Relaxed structures: Fm-3m Xe(110) on Pnma SnS(100)

2 cells of Xe(110) on 3 of SnS(100), with [1-10] along [001]; the film is strained by +2.3% and −2.9% in the plane and +1.1% along its normal. The learned potential PET-MAD placed the film on the substrate, for up to three pairs of terminations. DFT then relaxed up to 6 Å on each side of the interface, with the rest of the substrate held and the rest of the film rigid, and the same atoms of each slab alone.

The interface (S24Sn24Xe18), relaxed in r2SCAN+rVV10:
66
Lattice="0 4.4259 0 -11.8867 0 0 0 0 56" pbc="T T F"
Sn -8.92 3.968 7.388
Sn -4.958 3.968 7.388
Sn -0.996 3.968 7.388
S -10.901 2.235 7.751
S -6.939 2.235 7.751
S -2.977 2.235 7.751
S -8.922 0.009 9.952
S -4.96 0.009 9.952
S -0.997 0.009 9.952
Sn -10.906 1.739 10.3
Sn -6.944 1.739 10.3
Sn -2.982 1.739 10.3
Sn -8.915 2.769 12.998
Sn -4.953 2.769 12.998
Sn -0.991 2.769 12.998
S -10.896 0.069 13.345
S -6.934 0.069 13.345
S -2.972 0.069 13.345
S -8.915 2.282 15.589
S -4.953 2.282 15.589
S -0.991 2.282 15.589
Sn -10.896 0.557 15.935
Sn -6.934 0.557 15.935
Sn -2.972 0.557 15.935
Sn -8.915 3.869 18.58
Sn -4.953 3.869 18.58
Sn -0.991 3.869 18.58
S -10.896 2.144 18.926
S -6.934 2.144 18.926
S -2.972 2.144 18.926
S -8.915 4.356 21.17
S -4.953 4.356 21.17
S -0.991 4.356 21.17
Sn -10.896 1.656 21.517
Sn -6.934 1.656 21.517
Sn -2.972 1.656 21.517
Sn -8.91 2.701 24.209
Sn -4.949 2.702 24.205
Sn -0.987 2.694 24.214
S -10.895 0.002 24.578
S -6.929 0.007 24.586
S -2.964 0.003 24.581
S -8.91 2.208 26.762
S -4.954 2.209 26.755
S -0.989 2.208 26.781
Sn -10.889 0.469 27.128
Sn -6.932 0.48 27.14
Sn -2.976 0.472 27.133
Xe -9.854 2.518 30.63
Xe -4.239 2.53 30.622
Xe -1.104 0.297 32.703
Xe -7.04 0.301 32.976
Xe -10.061 2.501 35.078
Xe -4.013 2.503 35.08
Xe -7.032 0.285 37.301
Xe -1.088 0.285 37.301
Xe -10.003 2.498 39.49
Xe -4.06 2.498 39.49
Xe -7.032 0.285 41.679
Xe -1.088 0.285 41.679
Xe -10.022 2.488 43.954
Xe -4.079 2.488 43.954
Xe -7.059 0.284 46.187
Xe -1.116 0.284 46.187
Xe -10.008 2.504 48.526
Xe -4.064 2.504 48.526

The strained slab of Fm-3m Xe(110) alone (Xe18), relaxed in r2SCAN+rVV10:
18
Lattice="0 4.4259 0 -11.8867 0 0 0 0 32" pbc="T T F"
Xe -10.007 2.49 6.979
Xe -4.071 2.488 6.975
Xe -7.051 0.29 9.291
Xe -1.088 0.278 9.292
Xe -10.001 2.482 11.537
Xe -4.061 2.508 11.505
Xe -7.025 0.284 13.799
Xe -1.082 0.284 13.799
Xe -9.997 2.497 15.988
Xe -4.053 2.497 15.988
Xe -7.025 0.284 18.177
Xe -1.082 0.284 18.177
Xe -10.015 2.487 20.452
Xe -4.072 2.487 20.452
Xe -7.053 0.283 22.686
Xe -1.109 0.283 22.686
Xe -10.001 2.503 25.025
Xe -4.058 2.503 25.025
